Relaxed structures: MoN on SiGe(110)

The contact is strained to fit the semiconductor's face, in one or more orientations, and the learned potential PET-MAD chose the terminations. DFT then relaxed each cell, with the semiconductor's middle held.

A periodic cell with two interfaces (Ge50Mo56N66Si51), relaxed in r2SCAN:
223
Lattice="7.8412 0 0 0 11.0892 0 -1.9417 -1.9108 39.4104" pbc="T T T"
Si 1.96 2.772 0
Si 5.881 2.772 0
Ge 0 4.158 0
Ge 3.921 4.158 0
Si 1.96 8.317 0
Si 5.881 8.317 0
Ge 0 9.703 0
Ge 3.921 9.703 0
Si 0 0 1.96
Si 3.921 0 1.96
Ge 1.96 1.386 1.96
Ge 5.881 1.386 1.96
Si 0 5.545 1.96
Si 3.921 5.545 1.96
Ge 1.96 6.931 1.96
Ge 5.881 6.931 1.96
Si 1.96 2.772 3.921
Si 5.881 2.772 3.921
Ge 0 4.158 3.921
Ge 3.921 4.158 3.921
Si 1.96 8.317 3.921
Si 5.881 8.317 3.921
Ge 0 9.703 3.921
Ge 3.921 9.703 3.921
Ge 5.905 1.379 5.848
Si 0.007 5.604 5.835
Si -0.022 -0.037 5.873
Si 3.934 0.019 5.854
Ge 1.942 1.355 5.86
Ge 5.854 6.944 5.895
Ge 1.99 6.958 5.934
Si 3.924 5.518 5.956
Ge 0.046 4.216 7.745
Si 1.933 2.775 7.776
Si 5.979 2.763 7.785
Ge -0.054 9.671 7.84
Ge 3.903 9.773 7.83
Ge 3.962 4.05 7.925
Si 5.771 8.245 7.927
Si 1.965 8.384 7.9
Si 3.885 0.315 9.609
Ge 0.135 5.796 9.618
Si 5.639 6.614 9.731
Si 0.021 -0.102 9.848
Ge 6.017 1.414 9.771
Ge 1.827 1.502 9.783
Ge 1.912 7.441 10.133
Ge 4.175 4.486 10.405
Ge 0.09 8.926 11.125
Si 5.513 8.314 11.312
Si 6.091 3.149 11.395
Si 2.528 2.933 11.576
Si -0.021 4.657 11.638
Ge 4.181 10.239 11.595
Mo 3.696 6.507 12.154
N 1.367 3.909 12.596
N 3.357 1.998 12.801
N 7.117 5.739 12.841
N 5.461 -0.186 12.905
N 5.061 7.864 13.005
N 0.03 8.812 13.02
N 2.889 9.98 12.98
N 6.218 2.802 13.12
N 2.047 6.899 13.134
N 4.225 4.877 13.188
N 0.658 0.937 13.369
Mo 6.673 0.976 14.02
Mo 4.448 3.123 14.145
Mo 5.532 6.194 14.134
Mo 0.295 7.001 14.108
Mo 3.201 8.3 14.145
Mo 1.102 10.184 14.069
Mo 3.889 0.421 14.183
Mo 1.856 2.35 14.214
Mo 2.366 5.037 14.188
Mo 6.273 9.448 14.155
Mo -0.297 4.303 14.321
N -0.562 -0.454 15.55
N 5.209 1.594 15.52
N 3.701 6.528 15.646
N 6.59 7.571 15.553
N 1.566 8.587 15.594
N 4.386 9.704 15.571
N 2.296 0.6 15.666
N 2.947 3.583 15.653
N 5.902 4.552 15.703
N 0.874 5.556 15.69
N 0.136 2.63 15.788
Mo 1.116 -0.8 16.817
Mo 6.082 9.279 16.781
Mo 3.93 0.2 16.908
Mo 6.799 1.248 16.888
Mo 4.676 3.215 16.898
Mo 5.349 6.215 16.936
Mo 0.402 7.259 16.903
Mo 3.231 8.261 16.867
Mo 1.812 2.247 16.98
Mo 2.565 5.282 16.975
Mo -0.35 4.223 17.107
N -0.595 -0.545 18.038
N 5.091 1.442 18.124
N 2.996 3.533 18.105
N 6.478 7.606 18.145
N 3.713 6.592 18.244
N 1.545 8.552 18.173
N 4.365 9.551 18.195
N 2.186 0.452 18.264
N 5.747 4.487 18.255
N 0.814 5.612 18.276
N -0.009 2.442 18.414
Mo 5.777 -0.103 19.506
Mo 3.503 2.034 19.494
Mo 1.522 3.885 19.522
Mo -0.052 9.183 19.526
Mo -0.414 6.547 19.74
Mo 5.291 8.383 19.689
Mo 3.084 -0.622 19.828
Mo 1.025 1.227 19.852
Mo 2.357 6.963 19.867
Mo 4.799 5.188 19.969
Mo 6.799 3.312 20.061
N 2.841 5.074 20.483
N 1.05 -0.738 20.745
N -1.009 1.243 20.699
N 4.682 3.221 20.697
N 3.325 8.516 20.756
N 4.238 0.552 20.998
N 2.098 2.493 21.032
N 0.117 4.754 20.957
N 5.658 6.722 21.01
N 0.643 7.693 21.048
N 6.262 9.563 21.08
Mo -0.275 -0.057 22.228
Mo 5.465 1.942 22.157
Mo 3.315 3.962 22.212
Mo 6.265 5.293 22.349
Mo 1.202 6.198 22.346
Mo 4.058 7.224 22.257
Mo 1.882 9.101 22.268
Mo 2.714 1.067 22.364
Mo 0.586 3.315 22.355
Mo -0.957 8.089 22.433
Mo 4.798 -0.903 22.46
N -0.603 1.757 23.438
N 5.063 3.785 23.439
N 2.94 5.773 23.382
N 1.455 -0.26 23.498
N 4.313 0.787 23.613
N 0.749 7.884 23.646
N 3.582 8.806 23.622
N 2.217 2.706 23.658
N -0.023 4.785 23.664
N 5.67 6.806 23.658
N 6.509 9.769 23.703
Mo 5.549 2.237 24.821
Mo -0.081 0.158 25.008
Mo 2.462 1.056 25.027
Mo 0.35 2.889 25.005
Mo 1.432 6.027 25.029
Mo 3.983 6.912 24.975
Mo 3.593 3.993 25.055
Mo 6.015 4.961 25.068
Mo 2.081 9.489 25.085
Mo 4.819 9.857 25.114
Mo -0.817 8.369 25.2
N 1.668 4.38 25.801
N 5.851 0.356 25.956
N -0.401 6.368 26.013
N 2.348 7.601 26.019
N 3.854 2.258 26.133
N 0.319 9.48 26.126
N -1.223 3.372 26.25
N 5.239 8.234 26.207
N 3.345 -0.368 26.259
N 0.942 1.406 26.368
N 4.381 5.377 26.366
Si 4.528 0.872 27.081
Si -0.191 6.565 27.748
Ge 6.258 2.422 27.93
Si 3.986 6.045 27.947
Ge 2.037 7.464 27.908
Ge 5.616 7.76 28.046
Si 0.625 1.571 28.098
Ge 3.985 -0.225 29.389
Ge 0.221 -0.422 29.504
Si 1.714 3.324 29.523
Si 2.163 9.257 29.525
Ge -0.033 5.007 29.603
Si 5.914 9.463 29.628
Ge 3.752 4.669 29.783
Si 5.872 3.669 29.862
Si 3.915 0.902 31.533
Si 3.897 6.378 31.529
Si 0.056 6.485 31.504
Ge 5.889 7.838 31.488
Ge 2.024 7.87 31.521
Si 0.052 0.767 31.616
Ge 1.918 2.23 31.64
Ge 5.943 2.159 31.67
Ge 3.933 -0.512 33.499
Si 5.919 3.643 33.543
Si 1.971 3.67 33.538
Ge 3.951 5.035 33.526
Ge 0.02 5.073 33.491
Si 5.871 9.15 33.519
Si 1.994 9.174 33.534
Ge 0.008 -0.587 33.563
Si 0.019 0.862 35.49
Si 3.939 0.862 35.49
Ge 1.979 2.248 35.49
Ge 5.9 2.248 35.49
Si 0.019 6.406 35.49
Si 3.939 6.406 35.49
Ge 1.979 7.792 35.49
Ge 5.9 7.792 35.49
Ge 0.019 -0.525 37.45
Ge 3.939 -0.525 37.45
Si 1.979 3.634 37.45
Si 5.9 3.634 37.45
Ge 0.019 5.02 37.45
Ge 3.939 5.02 37.45
Si 1.979 9.178 37.45
Si 5.9 9.178 37.45
